Relaxed structures from a DFT study of these cases:
- an O vacancy near the interface of amorphous HfO2 on amorphous InGaZnO4
- an O vacancy with added H near the interface of amorphous HfO2 on amorphous InGaZnO4

They can include metastable forms and reference structures, such as a clean host or a free molecule. Learned potentials proposed many of the starting structures, and made any amorphous part.

A periodic cell (Ga20HHf40In20O159Zn20, charge +2, net moment 1 μB), relaxed in HSE06:
260
Lattice="11 0 0 0 11 0 0 0 26.3517" pbc="T T T"
O 6.099 8.367 0.05
In 1.776 9.328 0.231
O 5.227 0.05 0.421
O 4.387 5.673 0.491
Ga 0.951 4.377 0.708
O 3.472 8.251 0.717
In 9.481 2.2 0.847
O 10.468 5.644 0.932
Zn 5.333 1.992 0.995
O 0.249 8.032 1.082
O 7.673 9.762 1.496
Zn 7.078 7.562 1.586
O 7.25 5.449 1.7
O 1.998 5.506 1.844
In 4.887 9.59 1.816
In 9.761 9.641 1.827
O 0.816 10.344 1.808
In 1.951 1.076 1.926
O 0.98 2.966 2.038
Zn 7.354 0.589 2.061
O 3.756 2.14 2.164
O 6.75 2.439 2.319
Ga 9.052 5.527 2.292
O 8.892 7.481 2.262
Ga 0.677 6.775 2.38
O 9.35 0.83 2.542
In 3.647 6.727 2.494
O 9.312 3.662 2.632
Zn 2.983 3.784 2.794
O 5.459 7.796 2.76
O 3.255 10.448 2.81
Zn 6.251 4.21 2.871
O 1.933 7.859 3.159
O 5.91 10.878 3.35
O 4.563 4.877 3.397
Ga 1.628 9.664 3.549
O 10.539 5.94 3.613
Zn 4.287 0.944 3.704
In 0.184 3.882 3.821
Zn 8.219 2.507 3.882
O 10.419 9.352 3.871
O 1.295 0.668 4.054
In 10.27 0.422 4.548
O 2.092 4.123 4.494
O 7.782 6.026 4.46
In 9.252 7.648 4.479
In 5.957 7.276 4.731
O 3.814 6.897 4.785
Ga 6.934 10.43 4.776
O 7.437 8.721 4.915
O 8.245 0.739 5.14
O 10.254 2.624 5.141
O 6.814 3.317 5.061
O 3.826 1.745 5.377
In 3.764 4.867 5.438
O 2.176 9.499 5.376
Ga 7.348 4.887 5.848
In 2.109 0.652 6.05
Ga 3.116 8.064 5.997
Zn 5.511 2.181 6.088
O 5.74 5.736 6.238
O 6.081 0.138 6.257
O 10.02 7.519 6.409
O 0.058 10.736 6.407
O 4.865 8.523 6.599
Zn 0.514 8.788 6.673
Ga 10.677 3.022 6.909
Ga 7.829 0.95 7.036
O 0.202 4.748 7.137
O 1.949 7.402 7.211
O 8.418 4.919 7.317
O 3.408 4.475 7.41
Ga 5 10.177 7.404
O 1.072 1.914 7.539
Ga 9.904 6.037 7.46
O 3.276 10.778 7.642
O 9.238 2.122 7.697
Zn 5.627 7.052 7.699
O 6.549 2.162 7.798
Zn 1.82 5.589 7.914
O 8.567 10.513 7.895
In 10.477 0.324 8.33
O 0.813 9.538 8.734
O 7.135 7.396 8.806
In 7.846 3.45 8.917
O 5.856 10.462 8.967
Zn 2.069 2.252 9.127
Ga 4.282 4.535 9.07
O 10.52 6.598 9.148
O 4.57 6.438 9.169
Ga 2.541 10.068 9.192
In 7.734 9.264 9.258
Zn 5.554 1.467 9.385
O 3.944 2.736 9.549
O 6.136 4.427 9.652
Ga 0.106 8.23 9.846
O 9.562 4.052 9.855
O 2.444 5.424 9.878
O 3.781 8.928 9.938
O 2.407 0.536 10.272
O 10.316 0.751 10.285
Ga 3.297 7.114 10.43
O 9.499 8.853 10.416
In 6.405 6.335 10.482
Ga 9.802 5.668 10.63
O 7.729 2.103 10.736
O 1.162 2.884 10.759
O 1.559 7.861 10.945
Ga 4.959 9.915 11.015
O 5.175 0.77 11.183
O 6.783 9.41 11.183
In 9.987 2.568 11.269
Ga 1.684 4.525 11.347
Zn 0.838 0.412 11.419
O 8.282 6.345 11.355
In 3.541 2.02 11.599
In 7.492 0.331 11.812
O 4.686 6.661 11.78
O 0.128 5.375 11.877
O 3.339 4.068 12.085
In 8.7 8.244 12.317
Zn 7.307 3.23 12.535
H 8.95 3.578 12.628
O 4.313 9.538 12.727
O 1.16 10.049 12.737
Ga 1.259 8.236 12.814
O 10.798 1.478 12.912
O 8.782 10.215 12.934
Ga 4.429 5.229 12.958
O 10.543 7.604 13.225
O 2.61 1.419 13.309
O 6.778 1.466 13.346
O 5.989 4.312 13.393
O 2.207 6.687 13.4
O 7.209 7.693 13.615
Zn 10.441 10.631 13.621
Zn 5.523 8.444 13.657
Zn 2.966 10.508 13.701
O 1.042 3.98 13.798
Hf 0.333 5.808 14.01
Hf 1.045 2.166 14.377
O 4.154 5.464 14.807
O 1.704 8.613 14.862
O 9.584 5.65 15.048
Zn 8 6.933 15.115
Hf 6.602 1.206 15.24
Hf 3.036 7.156 15.323
O 0.176 0.076 15.427
Hf 5.644 4.22 15.525
O 4.801 8.151 15.463
O 4.848 2.32 15.567
O 10.219 2.62 15.565
O 2.86 10.714 15.618
O 7.431 3.003 15.668
O 8.172 0.138 15.766
O 1.383 5.96 15.87
O 5.42 10.752 15.975
O 7.101 5.513 16.13
O 2.128 2.319 16.159
Hf 8.992 4.173 16.246
Hf 9.688 0.94 16.541
Hf 1.326 9.74 16.515
O 7.724 8.099 16.671
Hf 3.86 0.997 16.797
Hf 5.955 9.072 17.002
O 10.727 8.138 17.153
O 2.501 7.924 17.266
O 5.279 4.346 17.531
O 10.871 4.38 17.454
Hf 0.816 6.575 17.722
Hf 1.655 3.351 17.77
O 10.181 10.528 17.956
O 2.23 10.821 18.02
O 5.626 1.393 18.058
O 8.348 4.548 18.096
O 5.255 7.421 18.077
O 9.219 2.014 18.221
Hf 6.694 5.912 18.234
Hf 8.976 8.688 18.2
O 7.366 9.972 18.392
O 3.285 2.307 18.475
O 4.789 9.926 18.564
O 2.162 5.157 18.684
O 0.699 2.151 18.99
Hf 3.605 8.359 19.094
Hf 5.142 3.129 19.181
O 8.106 7.093 19.159
Hf 9.888 3.839 19.302
O 10.623 5.969 19.376
O 1.613 7.663 19.626
Hf 6.215 0.194 19.696
Hf 9.782 0.625 19.654
Hf 2.47 0.772 19.827
O 5.933 5.09 19.896
O 9.988 8.642 20.029
O 6.773 2.346 20.166
O 4.452 1.18 20.442
O 2.862 9.819 20.509
O 0.5 0.099 20.629
O 8.685 4.761 20.619
Hf 1.421 5.719 20.551
O 8.18 10.984 20.649
O 4.274 7.5 20.744
O 9.614 2.288 20.817
O 4.09 3.781 20.825
O 0.425 4.063 20.875
Hf 9.269 6.701 20.925
Hf 0.727 9.037 21.096
O 2.207 1.987 21.483
O 5.971 9.924 21.461
Hf 7.491 3.502 21.66
Hf 4.715 5.609 21.659
O 0.214 6.978 21.809
O 7.849 7.798 21.843
Hf 0.333 2.295 21.951
O 2.597 5.918 22.117
Hf 4.11 2.26 22.315
Hf 4.17 9.166 22.303
Hf 7.9 9.758 22.32
O 6.543 5.163 22.424
O 10.109 9.518 22.542
O 2.107 8.65 22.597
O 3.961 0.149 22.846
O 6.149 2.365 22.839
O 9.009 5.769 22.934
O 8.666 2.982 23.234
O 4.181 4.234 23.203
O 5.125 7.386 23.182
O 0.598 0.838 23.469
O 0.396 3.418 23.586
Hf 7.272 6.74 23.591
Hf 1.548 6.966 23.554
O 8.538 0.153 23.887
O 7.351 8.774 24.079
O 3.309 2.108 24.305
Hf 9.702 4.433 24.353
Hf 10.383 10.43 24.358
O 6.13 0.266 24.511
Hf 7.3 1.973 24.538
O 3.934 9.242 24.526
O 0.096 6.028 24.658
O 2.963 6.301 24.789
Hf 4.138 0.233 24.873
O 0.639 8.626 24.882
Hf 1.207 2.046 25.048
O 5.813 5.778 25.035
Hf 4.061 4.241 25.128
O 8.463 6.307 25.339
Hf 4.555 7.439 25.35
O 8.301 3.535 25.635
O 5.611 2.992 25.686
Hf 7.273 10.014 25.766
O 10.775 0.814 25.901
Hf 10.152 7.297 25.901
O 9.318 9.27 25.864
O 10.784 3.356 25.982
O 2.308 3.673 25.99
O 2.394 0.392 26.094
Zn 7.057 4.878 26.239
O 7.878 1.014 26.349

A periodic cell (Ga20Hf40In20O160Zn20), relaxed in r2SCAN:
260
Lattice="11 0 0 0 11 0 0 0 26.3517" pbc="T T T"
O 7.914 1.027 0.01
O 6.127 8.379 0.046
In 1.786 9.304 0.239
O 5.239 0.063 0.424
O 4.442 5.686 0.463
Ga 0.898 4.351 0.717
O 3.506 8.261 0.678
In 9.532 2.187 0.898
O 10.396 5.58 0.873
Zn 5.316 1.999 0.997
O 0.287 7.955 1.103
O 7.637 9.784 1.512
Zn 7.05 7.5 1.554
O 7.228 5.424 1.694
In 4.914 9.58 1.818
In 9.736 9.607 1.834
O 0.796 10.305 1.813
In 1.913 1.074 1.899
O 1.899 5.41 1.936
O 0.804 2.877 1.984
Zn 7.34 0.596 2.094
O 3.72 2.166 2.142
Ga 9.036 5.507 2.243
In 3.698 6.615 2.244
O 8.865 7.471 2.218
O 6.718 2.42 2.33
Ga 0.712 6.786 2.474
O 9.337 0.798 2.572
O 9.265 3.653 2.648
O 5.447 7.761 2.725
O 3.256 10.493 2.735
Zn 3.001 3.787 2.821
Zn 6.257 4.19 2.915
O 2.032 7.854 3.127
O 4.563 4.876 3.428
O 5.877 10.875 3.38
Ga 1.694 9.659 3.52
O 10.504 5.938 3.61
Zn 4.269 0.965 3.691
In 0.147 3.855 3.818
Zn 8.231 2.469 3.926
O 10.403 9.289 3.873
O 1.269 0.673 4.036
O 7.724 5.986 4.44
O 2.06 4.025 4.493
In 9.193 7.616 4.475
In 10.252 0.351 4.561
In 5.892 7.214 4.694
O 3.789 6.894 4.826
Ga 6.88 10.398 4.818
O 7.37 8.68 4.912
O 6.791 3.287 5.035
O 10.172 2.567 5.109
O 8.22 0.689 5.168
O 2.334 9.593 5.295
O 3.805 1.778 5.361
In 3.674 4.886 5.473
Ga 7.304 4.853 5.844
In 2.108 0.634 6.032
Ga 3.13 8.118 5.994
Zn 5.476 2.183 6.104
O 6.044 0.136 6.297
O 5.695 5.677 6.271
O 9.911 7.513 6.418
O 0.076 10.654 6.415
O 4.859 8.564 6.652
Zn 0.42 8.734 6.756
Ga 10.61 3.015 6.867
O 0.146 4.736 6.953
Ga 7.782 0.943 7.063
O 1.907 7.501 7.167
O 8.382 4.892 7.305
O 3.224 4.565 7.444
O 0.99 1.883 7.518
Ga 9.867 6.012 7.48
Ga 4.978 10.206 7.497
O 9.228 2.092 7.725
Zn 5.659 7.073 7.651
O 3.255 10.836 7.699
O 6.521 2.2 7.772
O 8.567 10.494 7.879
Zn 1.619 5.727 7.983
In 10.467 0.302 8.351
O 7.18 7.359 8.76
O 0.755 9.548 8.814
In 7.841 3.491 8.905
O 10.852 6.526 8.939
Zn 2.1 2.35 8.967
Ga 4.2 4.626 9.045
O 5.897 10.491 9.029
O 4.569 6.546 9.139
In 7.736 9.234 9.248
Ga 2.492 10.115 9.235
Zn 5.629 1.602 9.532
O 3.889 2.815 9.506
O 6.074 4.461 9.624
O 9.58 4.116 9.832
Ga 0.1 8.071 9.834
O 2.485 5.531 9.87
O 3.783 9.034 9.989
O 2.096 0.615 10.207
O 9.997 0.682 10.381
In 6.342 6.362 10.445
Ga 3.323 7.219 10.439
O 9.524 8.792 10.397
O 7.404 2.083 10.55
O 1.203 3.01 10.668
O 1.576 7.88 10.974
Ga 5.039 10.03 11.044
O 4.875 0.844 11.152
O 6.885 9.524 11.218
In 10.201 2.596 11.257
Ga 1.643 4.691 11.277
Ga 9.404 5.189 11.33
Zn 0.625 0.166 11.376
O 8.149 6.452 11.405
In 3.271 2.077 11.532
In 7.956 0.362 11.635
O 4.668 6.703 11.795
O 0.133 5.491 11.94
O 3.216 4.134 12.103
Zn 7.078 3.145 12.328
In 8.746 8.264 12.334
O 8.926 3.767 12.454
O 4.368 9.553 12.742
Ga 1.3 8.22 12.839
O 1.264 10.036 12.763
O 10.894 1.412 12.888
Ga 4.356 5.253 12.954
O 8.971 10.207 12.962
O 6.905 1.32 13.169
O 5.887 4.252 13.335
O 10.573 7.64 13.311
O 2.646 1.461 13.391
O 2.259 6.681 13.427
O 7.271 7.801 13.697
Zn 5.572 8.487 13.669
Zn 3.066 10.571 13.705
Zn 10.584 10.563 13.74
O 0.988 3.973 13.869
Hf 0.382 5.824 14.081
Hf 1.054 2.152 14.415
O 4.175 5.475 14.826
O 1.721 8.604 14.895
Hf 6.651 1.17 15.069
O 9.629 5.698 15.11
Zn 8.05 6.942 15.134
Hf 3.089 7.175 15.352
O 0.236 0.102 15.483
O 4.896 2.27 15.492
Hf 5.658 4.188 15.475
O 4.841 8.172 15.476
O 10.22 2.586 15.586
O 7.449 2.966 15.571
O 2.921 10.694 15.641
O 8.191 0.115 15.724
O 1.452 5.944 15.907
O 5.487 10.764 15.954
O 7.111 5.489 16.067
O 2.185 2.323 16.169
Hf 8.991 4.156 16.198
Hf 9.676 0.921 16.564
Hf 1.376 9.742 16.555
O 7.735 8.063 16.706
Hf 3.931 1.015 16.79
Hf 5.993 9.096 17.006
O 10.751 8.136 17.15
O 2.534 7.935 17.285
O 10.892 4.371 17.436
O 5.295 4.307 17.486
Hf 0.838 6.575 17.734
Hf 1.681 3.356 17.773
O 8.354 4.53 18.045
O 10.219 10.519 17.968
O 2.269 10.818 18.049
O 5.644 1.406 18.076
O 5.268 7.432 18.061
O 9.201 1.99 18.236
Hf 6.7 5.923 18.19
Hf 9.004 8.677 18.213
O 7.42 9.995 18.397
O 3.31 2.316 18.494
O 4.833 9.942 18.566
O 2.193 5.158 18.696
O 0.701 2.154 18.977
Hf 3.628 8.378 19.1
Hf 5.16 3.155 19.193
O 8.117 7.076 19.152
Hf 9.897 3.829 19.271
O 10.633 5.974 19.357
O 1.624 7.677 19.628
Hf 6.243 0.219 19.713
Hf 9.804 0.614 19.671
O 5.891 5.137 19.831
Hf 2.512 0.783 19.852
O 10.001 8.647 20.031
O 6.803 2.368 20.168
O 4.486 1.192 20.465
O 2.901 9.831 20.521
O 0.528 0.099 20.634
O 8.677 4.75 20.566
Hf 1.442 5.724 20.557
O 8.2 0.004 20.677
O 4.281 7.494 20.73
O 9.62 2.296 20.823
O 4.115 3.785 20.857
O 0.43 4.073 20.854
Hf 9.281 6.677 20.919
Hf 0.74 9.044 21.107
O 2.225 2.005 21.497
O 5.992 9.924 21.459
Hf 7.567 3.467 21.682
Hf 4.739 5.615 21.677
O 0.223 6.976 21.805
O 7.882 7.805 21.816
Hf 0.347 2.321 21.967
O 2.611 5.913 22.121
O 6.593 5.144 22.347
Hf 4.192 9.164 22.314
Hf 7.915 9.749 22.333
Hf 4.133 2.291 22.368
O 10.133 9.517 22.544
O 2.119 8.658 22.6
O 3.988 0.152 22.847
O 6.184 2.372 22.85
O 9.038 5.72 22.89
O 5.142 7.383 23.132
O 8.729 2.941 23.269
O 4.216 4.251 23.268
O 0.595 0.837 23.461
O 0.446 3.445 23.579
Hf 7.301 6.715 23.578
Hf 1.562 6.968 23.561
O 8.553 0.134 23.914
O 7.363 8.765 24.079
O 3.296 2.079 24.316
Hf 9.695 4.45 24.396
Hf 10.4 10.424 24.376
O 6.144 0.286 24.523
O 3.978 9.223 24.516
Hf 7.322 1.994 24.573
O 0.124 6.02 24.663
O 2.981 6.311 24.766
Hf 4.146 0.21 24.88
O 5.936 5.817 24.895
O 0.644 8.62 24.883
Hf 1.226 2.037 25.038
Hf 4.043 4.326 25.234
O 8.51 6.309 25.291
Hf 4.629 7.383 25.354
O 8.268 3.581 25.648
O 5.614 3.029 25.713
Hf 7.287 10.026 25.771
O 10.81 0.784 25.917
O 10.767 3.323 25.935
Hf 10.165 7.279 25.912
O 9.329 9.266 25.9
O 2.29 3.664 26.022
O 2.403 0.373 26.093
Zn 6.894 4.827 26.261
